Relaxed point defects in Ti5Al2C3 (R-3m)

Each is one defect in a periodic cell, named by the atoms that it adds and removes. Nearby atoms may have rearranged, and its site needn't be the most stable one. Unless it was free, the lattice is the bulk crystal's, which may come from another functional.

One interstitial He atom (Al18C27HeTi45), relaxed in r2SCAN with the lattice free:
91
Lattice="4.6012 -0.8832 -16.1968 0 -8.8521 -16.1958 0 -1.7665 -32.3937" pbc="T T T"
Ti 3.066 -10.621 -57.86
C 4.597 -9.736 -56.687
Al 3.066 -10.621 -53.266
Al 4.588 -7.963 -53.261
Ti 3.066 -8.853 -50.972
Ti 4.599 -6.197 -50.971
C 1.53 -9.739 -49.9
C 3.066 -7.08 -49.898
C 4.598 -4.424 -49.899
Ti 4.599 -7.966 -48.604
C 3.066 -8.852 -47.319
Ti 1.533 -9.735 -46.238
Ti 4.598 -9.735 -46.238
Ti 3.066 -7.081 -46.239
He 3.066 -3.547 -45.014
Al 1.55 -7.979 -43.921
Al 4.581 -7.979 -43.921
Al 3.066 -5.578 -43.857
Ti 1.532 -4.427 -41.664
Ti 4.6 -4.427 -41.664
Ti 1.559 -9.724 -41.598
Ti 4.572 -9.724 -41.598
Ti 0.003 -7.086 -41.648
Ti 3.066 -7.113 -41.598
C 1.53 -6.195 -40.491
C 3.066 -3.541 -40.521
C 3.066 -8.853 -40.435
Ti 3.066 -5.306 -39.357
Ti 4.594 -2.659 -39.357
Ti 1.52 -7.961 -39.328
Al 1.526 -9.745 -37.064
Al 3.066 -7.074 -37.065
Al 1.534 -4.425 -37.072
Al 4.597 -4.425 -37.072
Ti 1.532 -7.972 -34.775
Ti 4.599 -7.972 -34.775
Ti 3.066 -5.312 -34.776
Ti 1.532 -2.659 -34.774
Ti 4.599 -2.659 -34.774
C 0 -8.856 -33.703
C 3.066 -8.855 -33.702
C 1.533 -6.198 -33.702
C 4.598 -6.198 -33.702
C 3.066 -3.543 -33.699
Ti 3.066 -7.079 -32.408
Ti 1.536 -4.429 -32.408
Ti 4.595 -4.429 -32.408
Ti 3.066 -1.772 -32.408
C 1.535 -7.966 -31.113
C 4.596 -7.966 -31.113
C 0.002 -5.311 -31.113
C 3.066 -5.313 -31.114
C 1.532 -2.66 -31.113
C 4.599 -2.66 -31.113
Ti 3.066 -8.829 -30.038
Ti 1.533 -6.195 -30.036
Ti 4.598 -6.195 -30.036
Ti 0.017 -3.552 -30.038
Ti 3.066 -3.541 -30.036
Al 3.066 -7.078 -27.738
Al 1.537 -4.433 -27.738
Al 4.594 -4.433 -27.738
Al 3.066 -1.753 -27.724
Al 0.227 -1.637 -27.661
Ti 1.526 -6.203 -25.451
Ti 3.066 -3.537 -25.452
C 1.535 -7.97 -24.293
C 0 -5.312 -24.294
C 3.066 -5.314 -24.305
C 1.531 -2.66 -24.295
C 4.601 -2.66 -24.295
Ti 3.066 -7.085 -23.159
Ti 1.532 -4.428 -23.16
Ti 4.599 -4.428 -23.16
Ti 0.01 -7.078 -23.131
Ti 3.066 -1.786 -23.132
Al 0.004 -8.861 -20.867
Al 1.543 -6.197 -20.868
Al 3.066 -3.549 -20.868
Ti 1.533 -4.43 -18.577
Ti 3.066 -1.775 -18.581
C 1.533 -2.658 -17.505
Ti 1.532 -6.2 -16.211
Ti 3.066 -3.541 -16.209
Ti 1.534 -0.889 -16.209
Ti 4.597 -0.889 -16.209
C 1.528 -4.428 -14.916
C 3.066 -1.772 -14.936
Ti 1.513 -2.668 -13.842
Al 1.303 -0.754 -11.464
Ti 1.537 -0.892 -6.963

One interstitial N atom (Al18C27NTi45), relaxed in r2SCAN with the lattice free:
91
Lattice="4.6026 -0.8847 -16.1392 0 -8.8562 -16.1387 0 -1.7695 -32.2785" pbc="T T T"
Ti 3.068 -10.609 -57.641
Al 3.087 -10.638 -53.087
Ti 3.079 -8.858 -50.798
C 1.543 -9.744 -49.723
C 3.08 -7.082 -49.722
Ti 1.545 -7.971 -48.437
Ti 3.087 -5.308 -48.404
C 3.079 -8.857 -47.151
Ti 1.552 -9.725 -46.073
Ti 3.069 -7.098 -46.074
Al 1.542 -7.969 -43.782
Al 2.934 -5.399 -43.779
Ti 1.554 -9.725 -41.502
Ti 0.01 -7.086 -41.504
Ti 3.067 -7.104 -41.502
Ti 1.522 -4.43 -41.503
C 0.01 -8.859 -40.356
C 1.545 -6.2 -40.355
C 3.081 -3.545 -40.405
C 3.08 -8.858 -40.345
Ti 3.094 -5.306 -39.251
Ti 1.541 -7.971 -39.211
Al 1.535 -9.753 -36.948
Al 0.01 -7.088 -36.941
Al 3.08 -7.075 -36.948
Al 1.551 -4.428 -36.946
Ti 1.543 -7.973 -34.659
Ti 0.01 -5.311 -34.651
Ti 3.073 -5.313 -34.653
Ti 1.541 -2.662 -34.651
C 0.01 -8.858 -33.58
C 3.08 -8.86 -33.584
C 1.543 -6.198 -33.582
C 0.01 -3.543 -33.563
C 3.076 -3.543 -33.582
Ti 0.01 -7.079 -32.294
Ti 3.078 -7.086 -32.298
Ti 1.535 -4.424 -32.265
Ti 0.01 -1.782 -32.265
Ti 3.073 -1.775 -32.294
C 1.543 -7.972 -31.012
C 0.01 -5.314 -30.964
C 3.078 -5.314 -31.007
C 1.544 -2.657 -30.965
Ti 0.01 -8.856 -29.937
Ti 3.071 -8.84 -29.934
Ti 1.554 -6.213 -29.934
Ti 3.097 -3.543 -29.934
Ti 0.01 -3.54 -29.763
N 0.01 -3.544 -27.666
Al 0.01 -7.119 -27.635
Al 3.081 -7.084 -27.643
Al 1.689 -4.514 -27.64
Al 3.11 -1.76 -27.636
Al 0.01 -1.606 -27.642
Ti 0.01 -3.544 -25.553
Ti 0.01 -8.859 -25.352
Ti 1.556 -6.219 -25.362
Ti 3.101 -3.546 -25.364
C 0.01 -5.312 -24.264
C 1.541 -2.66 -24.265
C 1.543 -7.973 -24.206
C 3.077 -5.315 -24.215
Ti 0.01 -7.08 -23.076
Ti 3.081 -7.087 -23.072
Ti 1.529 -4.421 -23.112
Ti 0.01 -1.791 -23.113
Ti 3.072 -1.777 -23.076
Al 0.01 -8.865 -20.804
Al 1.543 -6.191 -20.809
Al 0.01 -3.541 -20.818
Al 3.072 -3.544 -20.807
Ti 0.01 -7.093 -18.515
Ti 1.549 -4.428 -18.514
Ti 0.01 -1.774 -18.517
Ti 3.082 -1.777 -18.512
C 0.01 -5.316 -17.45
C 1.547 -2.658 -17.442
Ti 0.01 -3.544 -16.159
Ti 1.55 -0.89 -16.155
C 0.01 -7.087 -14.867
C 1.545 -4.429 -14.868
C 0.01 -1.771 -14.874
C 3.078 -1.773 -14.826
Ti 0.01 -5.313 -13.794
Ti 1.526 -2.659 -13.795
Al 0.01 -3.548 -11.503
Al 1.512 -0.876 -11.496
C 0.01 -1.773 -8.066
Ti 0.01 -3.548 -6.932
Ti 1.551 -0.892 -6.937

One interstitial F atom (Al18C27FTi45), relaxed in r2SCAN with the lattice free:
91
Lattice="4.6034 -0.8833 -16.1763 0 -8.8555 -16.1751 0 -1.7666 -32.3526" pbc="T T T"
Ti 3.094 -10.608 -57.783
Al 3.09 -10.613 -53.224
Ti 3.091 -8.843 -50.93
C 1.557 -9.726 -49.854
C 3.091 -7.068 -49.859
Ti 0.021 -10.612 -48.565
Ti 3.093 -10.612 -48.565
Ti 1.557 -7.953 -48.566
Ti 3.091 -5.296 -48.561
C 3.089 -8.841 -47.276
Ti 1.557 -9.724 -46.194
Ti 3.097 -7.069 -46.205
Al 1.557 -7.95 -43.899
Al 4.6 -7.972 -43.902
Al 3.386 -5.468 -43.897
Ti 1.557 -4.414 -41.659
Ti 1.557 -9.73 -41.617
Ti 0.019 -7.078 -41.607
Ti 3.095 -7.078 -41.607
C 0.025 -8.845 -40.462
C 3.089 -8.845 -40.462
C 1.557 -6.175 -40.48
C 3.082 -3.534 -40.479
Ti 1.557 -7.954 -39.322
Ti 3.088 -5.298 -39.33
Al 1.557 -9.729 -37.047
Al 0.023 -7.07 -37.048
Al 3.091 -7.07 -37.048
Al 1.557 -4.411 -37.049
Ti 1.557 -7.959 -34.754
Ti 0.021 -5.3 -34.755
Ti 3.093 -5.3 -34.755
Ti 1.557 -2.644 -34.754
C 0.022 -8.843 -33.682
C 3.092 -8.843 -33.682
C 1.557 -6.186 -33.685
C 0.023 -3.527 -33.683
C 3.092 -3.527 -33.683
Ti 1.557 -9.728 -32.385
Ti 0.024 -7.07 -32.388
Ti 3.09 -7.07 -32.388
Ti 1.557 -4.415 -32.388
C 1.557 -7.953 -31.1
C 0.025 -5.3 -31.101
C 3.089 -5.3 -31.101
C 1.557 -2.638 -31.102
Ti 0.022 -8.833 -30.028
Ti 3.092 -8.833 -30.028
Ti 1.557 -6.181 -30.003
Ti 0.029 -3.529 -30.029
Ti 3.085 -3.529 -30.029
Al 1.557 -9.392 -27.721
Al 3.118 -7.088 -27.726
Al 4.331 -4.585 -27.721
Al 1.557 -4.384 -27.725
Al 0.016 -1.764 -27.723
Al 3.099 -1.764 -27.723
Ti 1.557 -6.189 -25.458
Ti 0.02 -8.842 -25.43
Ti 0.029 -3.53 -25.431
Ti 3.085 -3.53 -25.431
C 1.557 -7.958 -24.289
C 0.024 -5.303 -24.289
C 3.09 -5.303 -24.289
C 1.557 -2.643 -24.285
Ti 0.026 -7.074 -23.149
Ti 3.089 -7.074 -23.149
Ti 1.557 -4.42 -23.149
Ti 0.019 -1.761 -23.146
Ti 3.095 -1.761 -23.146
Al 0.024 -8.847 -20.871
Al 1.557 -6.191 -20.871
Al 0.021 -3.531 -20.871
Al 3.094 -3.531 -20.871
Ti 0.023 -7.077 -18.578
Ti 1.557 -4.417 -18.578
Ti 0.023 -1.761 -18.579
Ti 3.091 -1.761 -18.579
C 0.023 -5.302 -17.506
C 1.557 -2.644 -17.504
Ti 0.023 -3.529 -16.209
C 0.025 -7.074 -14.924
C 1.557 -4.406 -14.91
C 0.031 -1.763 -14.911
C 3.083 -1.763 -14.911
Ti 0.017 -5.303 -13.852
Ti 1.557 -2.64 -13.815
F 1.557 -2.651 -11.563
C 0.032 -1.767 -8.127
Ti 0.026 -3.532 -6.977
Ti 1.557 -0.879 -6.978

One interstitial O atom (Al18C27OTi45), relaxed in r2SCAN with the lattice free:
91
Lattice="4.6005 -0.8836 -16.1582 0 -8.8499 -16.1574 0 -1.7673 -32.3163" pbc="T T T"
Ti 3.072 -10.627 -57.814
C 4.598 -9.747 -56.589
Al 3.072 -10.624 -53.151
Ti 3.072 -8.859 -50.853
C 1.538 -9.742 -49.78
C 3.072 -7.087 -49.777
Ti 1.535 -7.974 -48.489
Ti 3.072 -5.312 -48.49
C 3.072 -8.855 -47.204
Ti 1.551 -9.744 -46.126
Ti 4.594 -9.744 -46.126
Ti 3.072 -7.085 -46.126
Al 1.553 -7.97 -43.829
Al 4.592 -7.97 -43.829
Al 3.072 -5.332 -43.831
Ti 1.55 -9.745 -41.55
Ti 4.594 -9.745 -41.55
Ti 0.01 -7.079 -41.55
Ti 3.072 -7.089 -41.548
Ti 1.532 -4.443 -41.55
C 3.072 -8.857 -40.398
C 1.541 -6.204 -40.399
C 3.072 -3.539 -40.433
Ti 1.534 -7.977 -39.262
Ti 3.072 -5.313 -39.263
Ti 4.597 -2.658 -39.281
Al 1.535 -9.743 -36.988
Al 0.001 -7.094 -36.99
Al 3.072 -7.091 -36.987
Al 1.54 -4.429 -36.99
Ti 1.541 -7.977 -34.693
Ti 0.005 -5.32 -34.697
Ti 3.072 -5.323 -34.695
Ti 1.535 -2.662 -34.695
C 0.007 -8.858 -33.622
C 3.072 -8.858 -33.613
C 1.54 -6.204 -33.623
C 0.005 -3.546 -33.623
C 3.072 -3.548 -33.629
Ti 0.009 -7.09 -32.331
Ti 3.072 -7.093 -32.315
Ti 1.539 -4.432 -32.333
Ti 0.001 -1.775 -32.316
Ti 3.072 -1.778 -32.334
C 1.545 -7.976 -31.016
C 0.004 -5.318 -31.045
C 3.072 -5.318 -31.043
C 1.539 -2.662 -31.044
Ti 1.536 -6.189 -29.969
Ti 0.013 -3.553 -29.969
Ti 3.072 -3.544 -29.964
Ti 3.072 -8.855 -29.877
O 3.072 -8.861 -27.695
Al 3.072 -6.928 -27.671
Al 1.55 -4.425 -27.675
Al 4.595 -4.425 -27.675
Al 0.147 -1.858 -27.671
Al 3.072 -1.79 -27.674
Ti 1.534 -6.195 -25.392
Ti 0.013 -3.559 -25.392
Ti 3.072 -3.549 -25.4
C 1.547 -7.98 -24.273
C 0.004 -5.321 -24.241
C 3.072 -5.32 -24.246
C 1.538 -2.664 -24.244
Ti 0.01 -7.093 -23.104
Ti 3.072 -7.099 -23.123
Ti 1.541 -4.435 -23.103
Ti 3.072 -1.781 -23.104
Al 0.01 -8.86 -20.83
Al 1.543 -6.21 -20.832
Al 3.072 -3.552 -20.828
Al 0.005 -3.545 -20.832
Ti 0.003 -7.093 -18.535
Ti 1.54 -4.437 -18.539
Ti 0.009 -1.779 -18.537
Ti 3.072 -1.778 -18.536
C 0.005 -5.321 -17.465
C 1.54 -2.663 -17.465
Ti 0.005 -3.549 -16.175
Ti 1.543 -0.891 -16.158
C 0 -7.093 -14.858
C 1.54 -4.435 -14.887
C 0.006 -1.779 -14.886
C 3.072 -1.772 -14.857
Ti 0.009 -5.306 -13.811
Ti 1.532 -2.67 -13.811
Al 1.397 -0.974 -11.513
C 0.007 -1.78 -8.086
Ti 1.548 -0.89 -6.965
Ti 0.003 -3.551 -6.945

One interstitial S atom (Al18C27STi45), relaxed in r2SCAN with the lattice free:
91
Lattice="4.615 -0.8857 -16.2149 0 -8.8785 -16.2137 0 -1.7714 -32.4299" pbc="T T T"
Ti 3.098 -10.611 -57.884
Ti 4.608 -7.993 -57.884
Al 3.071 -10.633 -53.335
Al 4.614 -7.961 -53.336
Ti 3.078 -8.857 -51.048
C 1.54 -9.744 -49.975
C 3.079 -7.078 -49.976
Ti 3.079 -10.632 -48.688
C 3.077 -8.856 -47.404
Ti 1.54 -9.742 -46.313
Ti 4.603 -9.722 -46.328
Ti 3.088 -7.099 -46.329
Al 1.54 -8.012 -43.989
Al 4.518 -8.023 -43.998
Al 3.524 -5.562 -43.985
Ti 1.54 -9.746 -41.678
Ti 4.598 -9.725 -41.67
Ti 3.087 -7.108 -41.669
Ti 1.54 -4.418 -41.724
C 1.54 -6.198 -40.557
C 3.083 -3.526 -40.559
C 0.005 -8.859 -40.517
C 3.076 -8.859 -40.517
Ti 1.54 -7.966 -39.385
Ti 3.077 -5.304 -39.411
Ti 4.614 -2.642 -39.386
Al 1.54 -9.75 -37.114
Al 3.081 -7.076 -37.121
Al 1.54 -4.415 -37.131
Ti 1.54 -7.971 -34.832
Ti 0 -5.305 -34.831
Ti 3.08 -5.305 -34.831
Ti 1.54 -2.642 -34.833
C 0.002 -8.858 -33.762
C 3.078 -8.858 -33.762
C 1.54 -6.194 -33.763
C 0.002 -3.529 -33.761
C 3.079 -3.529 -33.761
Ti 1.54 -9.742 -32.459
Ti 0.006 -7.079 -32.471
Ti 3.074 -7.079 -32.471
Ti 1.54 -4.422 -32.472
Ti 4.614 -4.419 -32.46
C 1.54 -7.963 -31.176
C 0.007 -5.308 -31.177
C 3.073 -5.308 -31.177
C 1.54 -2.638 -31.191
C 4.608 -2.636 -31.162
Ti 3.092 -8.837 -30.113
Ti 1.54 -6.19 -30.072
Ti 4.607 -6.213 -30.114
Ti 0.027 -3.525 -30.113
Ti 3.054 -3.525 -30.113
Al 1.54 -9.231 -27.772
Al 3.177 -7.138 -27.783
Al 4.171 -4.676 -27.77
Al 1.54 -4.312 -27.783
Al 0.046 -1.736 -27.775
Al 3.034 -1.736 -27.775
Ti 1.54 -6.195 -25.506
Ti 0.029 -3.526 -25.456
Ti 3.051 -3.526 -25.456
C 1.54 -7.967 -24.326
C 0.005 -5.309 -24.325
C 3.075 -5.309 -24.325
C 1.54 -2.639 -24.303
C 4.612 -2.64 -24.344
Ti 0.011 -7.079 -23.18
Ti 3.069 -7.079 -23.18
Ti 1.54 -4.429 -23.179
Ti 3.081 -1.756 -23.171
Al 0.01 -8.861 -20.906
Al 1.54 -6.198 -20.902
Al 0.002 -3.534 -20.905
Al 3.078 -3.534 -20.905
Ti 0.002 -7.085 -18.618
Ti 1.54 -4.417 -18.613
Ti 0.004 -1.759 -18.614
Ti 3.076 -1.759 -18.614
C 0.002 -5.307 -17.546
C 1.54 -2.643 -17.535
Ti 0.001 -8.86 -16.258
Ti 1.54 -6.196 -16.258
Ti 3.081 -3.533 -16.245
C 0.004 -7.084 -14.974
C 1.54 -4.429 -14.946
C 3.088 -1.75 -14.947
Ti 1.54 -2.64 -13.879
S 1.54 -2.643 -11.593
Ti 0.003 -3.532 -6.981
Ti 1.54 -0.871 -6.982
